Relaxed structures from a DFT study of a free-standing 0.77 nm thick (100) film of Ir (Fm-3m); 4 atomic layers, with 6.7 Cl atoms/nm² adsorbed in an ordered layer on the top face

They can include metastable forms, forms that only their symmetry keeps from distorting, and reference structures, such as a clean host or a free molecule. Many lattices were held, and may come from another functional.

A film (1 Cl and 8 Ir atoms), relaxed in PBEsol:
9
Lattice="2.724 2.724 0 -2.724 2.724 0 0 0 20.8" pbc="T T F"
Ir -1.352 1.372 7.6
Ir 1.372 1.372 7.6
Ir 0.01 0.011 9.406
Ir 0.011 2.735 9.413
Ir -1.349 1.373 11.353
Ir -1.35 4.097 11.354
Ir 0.013 2.735 13.149
Ir -2.711 2.736 13.229
Cl -2.68 2.697 15.47

A film (1 Cl and 8 Ir atoms), relaxed in PBEsol:
9
Lattice="2.724 2.724 0 -2.724 2.724 0 0 0 20.8" pbc="T T F"
Ir -1.372 1.501 7.572
Ir 1.352 1.486 7.572
Ir -0.017 0.131 9.383
Ir -0.002 2.856 9.383
Ir -1.372 1.491 11.32
Ir 1.351 1.499 11.32
Ir -0.054 0.133 13.174
Ir 0.033 2.857 13.174
Cl -1.373 2.86 15.068

A film (1 Cl and 8 Ir atoms), relaxed in r2SCAN:
9
Lattice="2.724 2.724 0 -2.724 2.724 0 0 0 20.8" pbc="T T F"
Ir -1.332 1.343 7.578
Ir -1.348 4.067 7.578
Ir 0.022 2.715 9.404
Ir 0.022 5.419 9.404
Ir -1.344 1.343 11.36
Ir -1.335 4.067 11.36
Ir 0.022 2.749 13.228
Ir 0.022 5.385 13.228
Cl 0.022 1.343 15.152
